Relaxed point defects in ThIr2Si2 (I4/mmm)

Each is one defect in a periodic cell, named by the atoms that it adds and removes. Nearby atoms may have rearranged, and its site needn't be the most stable one. Unless it was free, the lattice is the bulk crystal's, which may come from another functional.

One interstitial H atom (HIr4Si4Th2), relaxed in r2SCAN with the lattice free:
11
Lattice="4.1089 4.1196 0 4.109 -4.1196 0 -14.3814 6.1795 -5.1235" pbc="T T T"
H -8.253 2.102 -4.27
Si -4.15 4.086 -3.89
Si -8.246 4.22 -3.891
Ir -4.144 2.093 -2.552
Ir -6.199 4.153 -2.597
Ir -2.089 4.153 -2.599
Ir -0.035 2.093 -2.543
Si -2.098 2.097 -1.266
Si 2.028 2.089 -1.266
Th -0.071 0.045 -0.057
Th 4.111 0.021 -0.057
